Relaxed surfaces of Ca4Al6O13 (I-43m)

Miller indices refer to the conventional cell with roughly a = 8.8 Å. A slab's termination, or an adsorbate's site, needn't be the most stable one. Unless it was free, the lattice is the bulk crystal's, which may come from another functional.

A (100) slab (18 Al, 12 Ca and 39 O atoms), relaxed in r2SCAN+rVV10 with the first 25 atoms held:
69
Lattice="8.7747 0 0 0 8.7747 0 0 0 28.1821" pbc="T T F"
Al 4.387 0 11.897
Al 0 4.387 11.897
Ca 5.734 3.04 12.744
Ca 3.04 5.734 12.744
O 5.612 0.794 12.866
O 7.981 3.163 12.866
O 0.794 5.612 12.866
O 3.163 7.981 12.866
O 1.225 1.225 13.297
O 7.55 7.55 13.297
Al 2.194 0 14.091
Al 6.581 0 14.091
Al 0 2.194 14.091
O 4.387 4.387 14.091
Al 0 6.581 14.091
O 7.55 1.225 14.885
O 1.225 7.55 14.885
O 3.163 0.794 15.316
O 0.794 3.163 15.316
O 7.981 5.612 15.316
O 5.612 7.981 15.316
Ca 3.04 3.04 15.438
Ca 5.734 5.734 15.438
Al 4.387 0 16.285
Al 0 4.387 16.285
O 5.071 1.359 8.49
O 3.704 7.416 8.49
Ca 7.357 1.389 8.685
Ca 1.417 7.386 8.685
O 2.767 3.307 8.96
O 6.008 5.468 8.96
Al 4.387 0 9.274
O 0 0 9.645
Al 4.147 2.506 9.562
Al 4.628 6.268 9.562
O 8.015 3.07 9.679
O 0.759 5.704 9.679
Al 6.728 4.227 9.971
Al 2.046 4.547 9.971
O 5.363 3.21 10.537
O 3.412 5.564 10.537
O 3.534 0.974 10.561
O 5.241 7.801 10.561
Ca 1.016 1.616 11.005
Ca 7.759 7.159 11.005
O 1.548 3.676 11.397
O 7.227 5.098 11.397
O 7.227 3.676 16.785
O 1.548 5.098 16.785
Ca 7.759 1.616 17.177
Ca 1.016 7.159 17.177
O 5.241 0.974 17.621
O 3.412 3.21 17.645
O 5.363 5.564 17.645
O 3.534 7.801 17.621
Al 2.046 4.227 18.211
Al 6.728 4.547 18.211
O 0 0 18.537
O 0.759 3.07 18.503
O 8.015 5.704 18.503
Al 4.628 2.506 18.62
Al 4.147 6.268 18.62
Al 4.387 0 18.908
O 6.008 3.307 19.222
O 2.767 5.468 19.222
Ca 1.417 1.389 19.497
Ca 7.357 7.386 19.497
O 3.704 1.359 19.692
O 5.071 7.416 19.692

A (100) slab (30 Al, 20 Ca and 65 O atoms), relaxed in r2SCAN+rVV10 with the first 41 atoms held:
115
Lattice="8.7747 0 0 0 8.7747 0 0 0 36.9568" pbc="T T F"
O 7.55 1.225 14.885
O 1.225 7.55 14.885
O 3.163 0.794 15.316
O 0.794 3.163 15.316
O 7.981 5.612 15.316
O 5.612 7.981 15.316
Ca 3.04 3.04 15.438
Ca 5.734 5.734 15.438
Al 4.387 0 16.285
Al 0 4.387 16.285
Ca 7.428 1.347 17.131
Ca 1.347 7.428 17.131
O 5.181 1.225 17.254
O 7.55 3.593 17.254
O 1.225 5.181 17.254
O 3.593 7.55 17.254
O 3.163 3.163 17.684
O 5.612 5.612 17.684
O 0 0 18.478
Al 4.387 2.194 18.478
Al 2.194 4.387 18.478
Al 6.581 4.387 18.478
Al 4.387 6.581 18.478
O 5.612 3.163 19.272
O 3.163 5.612 19.272
O 3.593 1.225 19.703
O 1.225 3.593 19.703
O 7.55 5.181 19.703
O 5.181 7.55 19.703
Ca 1.347 1.347 19.825
Ca 7.428 7.428 19.825
Al 4.387 0 20.672
Al 0 4.387 20.672
Ca 5.734 3.04 21.519
Ca 3.04 5.734 21.519
O 5.612 0.794 21.641
O 7.981 3.163 21.641
O 0.794 5.612 21.641
O 3.163 7.981 21.641
O 1.225 1.225 22.072
O 7.55 7.55 22.072
O 5.03 1.386 8.497
O 3.744 7.389 8.497
Ca 7.303 1.359 8.857
Ca 1.471 7.415 8.857
O 2.676 3.259 9.112
O 6.099 5.516 9.112
Al 4.387 0 9.263
Al 4.111 2.486 9.623
Al 4.664 6.289 9.623
O 0 0 9.758
O 8.064 3.07 9.758
O 0.71 5.705 9.758
Al 6.763 4.203 10.058
Al 2.012 4.572 10.058
O 3.495 0.933 10.552
O 5.372 3.184 10.554
O 3.402 5.591 10.554
O 5.28 7.842 10.552
Ca 0.993 1.709 11.033
Ca 7.782 7.066 11.033
O 1.608 3.8 11.59
O 7.167 4.974 11.59
Al 4.387 0 11.89
Al 0 4.387 12.086
O 8.122 2.942 12.829
Ca 5.856 3.21 12.784
Ca 2.919 5.565 12.784
O 0.652 5.832 12.829
O 5.496 0.902 12.864
O 3.279 7.872 12.864
O 1.309 1.141 13.266
O 7.465 7.633 13.266
Al 6.508 0.069 14.067
Al 0.095 2.079 14.121
O 4.387 4.387 14.148
Al 8.68 6.696 14.121
Al 2.266 8.706 14.067
Al 8.68 2.079 22.836
O 4.387 4.387 22.809
Al 0.095 6.696 22.836
Al 2.266 0.069 22.889
Al 6.508 8.706 22.889
O 7.465 1.141 23.691
O 1.309 7.633 23.691
O 3.279 0.902 24.093
O 0.652 2.942 24.128
O 8.122 5.832 24.128
O 5.496 7.872 24.093
Ca 2.919 3.21 24.172
Ca 5.856 5.565 24.172
Al 0 4.387 24.871
Al 4.387 0 25.067
O 7.167 3.8 25.366
O 1.608 4.974 25.366
Ca 7.782 1.709 25.924
Ca 0.993 7.066 25.924
O 5.28 0.933 26.404
O 3.402 3.184 26.403
O 5.372 5.591 26.403
O 3.495 7.842 26.404
Al 2.012 4.203 26.898
Al 6.763 4.572 26.898
O 0 0 27.199
O 0.71 3.07 27.199
O 8.064 5.705 27.199
Al 4.664 2.486 27.334
Al 4.111 6.289 27.334
Al 4.387 0 27.693
O 6.099 3.259 27.845
O 2.676 5.516 27.845
Ca 1.471 1.359 28.099
Ca 7.303 7.415 28.099
O 3.744 1.386 28.459
O 5.03 7.389 28.459

A (110) slab (12 Al, 8 Ca and 26 O atoms), relaxed in r2SCAN+rVV10 with the first 18 atoms held:
46
Lattice="7.5991 0 0 -2.533 7.1645 0 0 0 27.4293" pbc="T T F"
Al 6.333 0.896 12.163
Al -1.267 6.269 12.163
O 0.458 0.648 12.344
O 6.022 2.615 12.287
O 0.458 6.549 12.287
Ca 1.755 2.482 12.517
O 5.726 5.198 13.41
O 2.991 7.132 13.41
Al 3.8 0 13.715
Al -1.267 3.582 13.715
O 3.193 1.615 14.019
O 0.458 3.549 14.019
Ca 4.288 6.065 14.912
O 5.525 2.967 15.142
O 2.991 4.231 15.085
O 0.956 6.198 15.142
Al 3.8 2.687 15.266
Al 1.267 4.478 15.266
O 5.512 0.445 7.711
Al 2.878 5.95 7.963
O 1.474 5.18 8.486
O 4.372 5.221 8.469
O 0.566 0.714 8.83
Al 6.406 1.184 9.005
Ca 1.133 3.03 8.989
Al -2.002 6.214 9.146
O 6.521 2.874 9.202
O 5.837 0.343 10.523
Ca 4.883 3.569 10.501
O -1.436 5.524 10.587
Ca 1.804 5.728 10.726
O 2.506 3.579 10.765
Ca -0.729 2.146 16.703
O 5.039 7.161 16.665
O 3.63 1.942 16.842
O 0.771 3.925 16.906
Ca -0.184 7.151 16.929
O 1.455 6.456 18.227
Al 3.064 2.631 18.283
Al 1.34 4.766 18.424
Ca 3.666 6.612 18.441
O 3.099 4.296 18.599
O 6.54 1.598 18.943
O 1.839 1.639 18.96
Al 0.345 2.368 19.466
O 0.446 4.028 19.718

A (110) slab (18 Al, 12 Ca and 39 O atoms), relaxed in r2SCAN+rVV10 with the first 29 atoms held:
69
Lattice="7.5991 0 0 -2.533 7.1645 0 0 0 33.634" pbc="T T F"
O 5.726 5.198 13.41
O 2.991 7.132 13.41
Al 3.8 0 13.715
Al -1.267 3.582 13.715
O 3.193 1.615 14.019
O 0.458 3.549 14.019
Ca 4.288 6.065 14.912
O 5.525 2.967 15.142
O 2.991 4.231 15.085
O 0.956 6.198 15.142
Al 3.8 2.687 15.266
Al 1.267 4.478 15.266
O 0 0 16.817
Ca 2.333 0 16.817
O 3.489 1.934 16.817
Ca -0.778 2.2 16.817
O 0.66 3.934 16.817
Al 3.8 2.687 18.368
Al 1.267 4.478 18.368
O 5.525 2.967 18.492
O 2.991 4.231 18.549
O 0.956 6.198 18.492
Ca 4.288 6.065 18.722
O 3.193 1.615 19.615
O 0.458 3.549 19.615
Al 3.8 0 19.919
Al -1.267 3.582 19.919
O 5.726 5.198 20.224
O 2.991 7.132 20.224
O 5.494 0.39 7.679
Al 2.856 5.905 7.988
O 1.451 5.136 8.508
O 4.346 5.192 8.536
O 0.523 0.691 8.842
Al 6.357 1.154 8.977
Ca 1.081 2.997 9.036
O 6.461 2.841 9.195
Al -2.017 6.196 9.18
O 5.769 0.322 10.496
Ca 4.84 3.562 10.505
O -1.398 5.501 10.599
Ca 1.751 5.687 10.743
O 2.458 3.544 10.809
Al 6.292 0.896 12.108
Al -1.259 6.269 12.176
O 0.411 0.611 12.29
O 5.975 2.608 12.292
O 0.444 6.6 12.295
Ca 1.734 2.413 12.571
Ca 1.734 2.413 21.063
O 0.411 0.611 21.344
O 5.975 2.608 21.342
O 0.444 6.6 21.339
Al 6.292 0.896 21.526
Al -1.259 6.269 21.458
O 2.458 3.544 22.825
Ca 1.751 5.687 22.891
O -1.398 5.501 23.035
O 5.769 0.322 23.138
Ca 4.84 3.562 23.129
O 6.461 2.841 24.439
Al -2.017 6.196 24.454
Ca 1.081 2.997 24.598
Al 6.357 1.154 24.657
O 0.523 0.691 24.792
O 1.451 5.136 25.126
O 4.346 5.192 25.098
Al 2.856 5.905 25.646
O 5.494 0.39 25.955
